Relaxed crystal structures

ZrNbWN5 (P4/mmm), relaxed in r2SCAN:
{"group": "P4/mmm", "cell": {"a": 3.756, "c": 15.602}, "sites": [["Zr", "2g", 0, 0, 0.2456], ["Nb", "2h", 0.5, 0.5, 0.1197], ["W", "2h", 0.5, 0.5, 0.3829], ["N", "1c", 0.5, 0.5, 0], ["N", "1d", 0.5, 0.5, 0.5], ["N", "4i", 0, 0.5, 0.1705], ["N", "4i", 0, 0.5, 0.3452]]}

ZrNbWN5 (Cmc21), relaxed in r2SCAN:
{"group": "Cmc2_1", "cell": {"a": 3.901, "b": 10.459, "c": 10.353}, "sites": [["Nb", "4a", 0, 0.2043, 0.25], ["Zr", "4a", 0, 0.1374, 0.5676], ["W", "4a", 0, 0.1233, 0.9432], ["N", "4a", 0, 0.7575, 0.2647], ["N", "4a", 0, 0.0573, 0.1121], ["N", "4a", 0, 0.0355, 0.3744], ["N", "4a", 0, 0.3027, 0.0851], ["N", "4a", 0, 0.3144, 0.4292]]}

ZrNbWN5 (Cmc21), relaxed in r2SCAN:
{"group": "Cmc2_1", "cell": {"a": 3.84, "b": 10.375, "c": 10.536}, "sites": [["Zr", "4a", 0, 0.2071, 0.25], ["Nb", "4a", 0, 0.136, 0.5663], ["W", "4a", 0, 0.12, 0.9426], ["N", "4a", 0, 0.7882, 0.2482], ["N", "4a", 0, 0.0485, 0.1098], ["N", "4a", 0, 0.0415, 0.3787], ["N", "4a", 0, 0.3081, 0.0622], ["N", "4a", 0, 0.3181, 0.4324]]}

ZrNbWN5 (C2/m), relaxed in r2SCAN:
{"group": "C2/m", "cell": {"a": 11.455, "b": 3.978, "c": 9.496, "beta": 97.08}, "sites": [["Zr", "4i", 0.1462, 0, 0.0425], ["Nb", "4i", 0.7372, 0, 0.2971], ["W", "4i", 0.0302, 0, 0.3388], ["N", "4i", 0.7053, 0, 0.0806], ["N", "4i", 0.2123, 0, 0.2768], ["N", "4i", 0.579, 0, 0.3567], ["N", "4i", 0.9759, 0, 0.1482], ["N", "4i", 0.8929, 0, 0.4233]]}

ZrNbWN5 (Pnma), relaxed in r2SCAN:
{"group": "Pnma", "cell": {"a": 10.18, "b": 3.403, "c": 11.89}, "sites": [["Zr", "4c", 0.1446, 0.25, 0.1689], ["Nb", "4c", 0.1274, 0.25, 0.5167], ["W", "4c", 0.177, 0.25, 0.8448], ["N", "4c", 0.4644, 0.25, 0.0748], ["N", "4c", 0.2178, 0.25, 0.0077], ["N", "4c", 0.2232, 0.25, 0.6857], ["N", "4c", 0.4994, 0.25, 0.6615], ["N", "4c", 0.2246, 0.25, 0.3503]]}

ZrNbWN5 (Pnma), relaxed in r2SCAN:
{"group": "Pnma", "cell": {"a": 10.293, "b": 3.495, "c": 11.147}, "sites": [["Nb", "4c", 0.0739, 0.25, 0.2637], ["Zr", "4c", 0.1838, 0.25, 0.6264], ["W", "4c", 0.1981, 0.25, 0.9153], ["N", "4c", 0.4336, 0.25, 0.1239], ["N", "4c", 0.1592, 0.25, 0.0788], ["N", "4c", 0.3231, 0.25, 0.7662], ["N", "4c", 0.5584, 0.25, 0.6836], ["N", "4c", 0.2109, 0.25, 0.4241]]}

ZrNbWN5 (P21/c), relaxed in r2SCAN:
{"group": "P2_1/c", "cell": {"a": 5.506, "b": 10.612, "c": 7.685, "beta": 110.03}, "sites": [["Zr", "4e", 0.5882, 0.251, 0.6451], ["Nb", "4e", 0.7295, 0.5662, 0.688], ["W", "4e", 0.7583, 0.9417, 0.691], ["N", "4e", 0.426, 0.2433, 0.8559], ["N", "4e", 0.8988, 0.1077, 0.7258], ["N", "4e", 0.9198, 0.3773, 0.7222], ["N", "4e", 0.3585, 0.0695, 0.5804], ["N", "4e", 0.388, 0.4359, 0.6054]]}

ZrNbWN5 (P21/c), relaxed in r2SCAN:
{"group": "P2_1/c", "cell": {"a": 5.557, "b": 10.424, "c": 7.79, "beta": 110.24}, "sites": [["Nb", "4e", 0.5959, 0.2458, 0.6401], ["Zr", "4e", 0.729, 0.5616, 0.6841], ["W", "4e", 0.751, 0.9339, 0.6896], ["N", "4e", 0.487, 0.2442, 0.8696], ["N", "4e", 0.8775, 0.1017, 0.7248], ["N", "4e", 0.9302, 0.3644, 0.7216], ["N", "4e", 0.3625, 0.0824, 0.5754], ["N", "4e", 0.4017, 0.4225, 0.6128]]}

ZrNbWN5 (P-1), relaxed in r2SCAN:
{"group": "P-1", "cell": {"a": 8.145, "b": 8.836, "c": 6.379, "alpha": 91.27, "beta": 102.21, "gamma": 106.29}, "sites": [["Zr", "2i", 0.3484, 0.7204, 0.4712], ["Nb", "2i", 0.2849, 0.6949, 0.9673], ["Nb", "2i", 0.1072, 0.3897, 0.5957], ["Zr", "2i", 0.1111, 0.9165, 0.1732], ["W", "2i", 0.29, 0.0674, 0.7147], ["W", "2i", 0.2919, 0.3393, 0.1667], ["N", "2i", 0.1178, 0.154, 0.1085], ["N", "2i", 0.1401, 0.6833, 0.1689], ["N", "2i", 0.2563, 0.4539, 0.9271], ["N", "2i", 0.2667, 0.9242, 0.9205], ["N", "2i", 0.1059, 0.1598, 0.6532], ["N", "2i", 0.1188, 0.6283, 0.6273], ["N", "2i", 0.2791, 0.4465, 0.424], ["N", "2i", 0.2967, 0.9515, 0.4757], ["N", "2i", 0.4979, 0.2843, 0.2219], ["N", "2i", 0.5036, 0.2316, 0.7783]]}

ZrNbWN5 (P21), relaxed in r2SCAN:
{"group": "P2_1", "cell": {"a": 5.529, "b": 10.558, "c": 7.721, "beta": 110.06}, "sites": [["Zr", "2a", 0.5985, 0.25, 0.3985], ["Nb", "2a", 0.7259, 0.5647, 0.4378], ["W", "2a", 0.7561, 0.9426, 0.4402], ["N", "2a", 0.45, 0.2386, 0.6185], ["N", "2a", 0.9028, 0.1067, 0.4765], ["N", "2a", 0.9242, 0.3761, 0.4717], ["N", "2a", 0.3549, 0.0753, 0.3305], ["N", "2a", 0.397, 0.4316, 0.3643], ["Nb", "2a", 0.5909, 0.2525, 0.8953], ["Zr", "2a", 0.728, 0.9383, 0.9346], ["W", "2a", 0.754, 0.5636, 0.9407], ["N", "2a", 0.4629, 0.2523, 0.1062], ["N", "2a", 0.8761, 0.3958, 0.9735], ["N", "2a", 0.9251, 0.1325, 0.973], ["N", "2a", 0.3687, 0.4223, 0.8243], ["N", "2a", 0.393, 0.0718, 0.8555]]}

ZrNbWN5 (Pnma), relaxed in r2SCAN:
{"group": "Pnma", "cell": {"a": 10.585, "b": 3.833, "c": 10.369}, "sites": [["Zr", "4c", 0.2441, 0.25, 0.4568], ["Nb", "4c", 0.5675, 0.25, 0.3874], ["W", "4c", 0.94, 0.25, 0.3675], ["N", "4c", 0.2505, 0.25, 0.039], ["N", "4c", 0.1084, 0.25, 0.2986], ["N", "4c", 0.3772, 0.25, 0.2926], ["N", "4c", 0.0654, 0.25, 0.5721], ["N", "4c", 0.4322, 0.25, 0.5531]]}

ZrNbWN5 (Pmmn), relaxed in r2SCAN:
{"group": "Pmmn", "origin": 2, "cell": {"a": 10.54, "b": 3.83, "c": 10.371}, "sites": [["Zr", "2a", 0.25, 0.25, 0.4585], ["Zr", "2b", 0.75, 0.25, 0.0457], ["Nb", "4f", 0.0647, 0.25, 0.1183], ["W", "4f", 0.939, 0.25, 0.3731], ["N", "2a", 0.25, 0.25, 0.0395], ["N", "2b", 0.75, 0.25, 0.4608], ["N", "4f", 0.1094, 0.25, 0.3013], ["N", "4f", 0.8795, 0.25, 0.2098], ["N", "4f", 0.0645, 0.25, 0.5694], ["N", "4f", 0.9332, 0.25, 0.944]]}

ZrNbWN5 (C2/m), relaxed in r2SCAN:
{"group": "C2/m", "cell": {"a": 10.336, "b": 3.839, "c": 10.589, "beta": 88.89}, "sites": [["Zr", "4i", 0.2031, 0, 0.2475], ["Nb", "4i", 0.1305, 0, 0.5507], ["W", "4i", 0.1282, 0, 0.9302], ["N", "4i", 0.7852, 0, 0.2364], ["N", "4i", 0.041, 0, 0.115], ["N", "4i", 0.0465, 0, 0.384], ["N", "4i", 0.3172, 0, 0.057], ["N", "4i", 0.3095, 0, 0.4251]]}

ZrNbWN5 (P21/c), relaxed in r2SCAN:
{"group": "P2_1/c", "cell": {"a": 5.577, "b": 10.234, "c": 7.966, "beta": 110.9}, "sites": [["W", "4e", 0.6096, 0.2504, 0.6232], ["Zr", "4e", 0.726, 0.5605, 0.685], ["Nb", "4e", 0.741, 0.9398, 0.6845], ["N", "4e", 0.5404, 0.2446, 0.8827], ["N", "4e", 0.8885, 0.1113, 0.7203], ["N", "4e", 0.9215, 0.3683, 0.7199], ["N", "4e", 0.3816, 0.0895, 0.5862], ["N", "4e", 0.4021, 0.4122, 0.6069]]}

Nb3N5 (Pnma), no spin, relaxed in r2SCAN:
{"group": "Pnma", "cell": {"a": 10.187, "b": 3.306, "c": 12.026}, "sites": [["Nb", "4c", 0.1501, 0.25, 0.1657], ["Nb", "4c", 0.1304, 0.25, 0.5162], ["Nb", "4c", 0.1721, 0.25, 0.8437], ["N", "4c", 0.4572, 0.25, 0.0707], ["N", "4c", 0.2032, 0.25, 0.014], ["N", "4c", 0.224, 0.25, 0.6802], ["N", "4c", 0.4863, 0.25, 0.6688], ["N", "4c", 0.216, 0.25, 0.3486]]}

ZrNbWN5 (Pbca), relaxed in r2SCAN:
{"group": "Pbca", "cell": {"a": 7.688, "b": 10.343, "c": 10.615}, "sites": [["Zr", "8c", 0.1245, 0.0442, 0.2485], ["Nb", "8c", 0.132, 0.1145, 0.9336], ["W", "8c", 0.1262, 0.1292, 0.558], ["N", "8c", 0.1153, 0.57, 0.9298], ["N", "8c", 0.1228, 0.1996, 0.3921], ["N", "8c", 0.1256, 0.0367, 0.7568], ["N", "8c", 0.133, 0.2099, 0.1225], ["N", "8c", 0.1331, 0.5568, 0.5634]]}
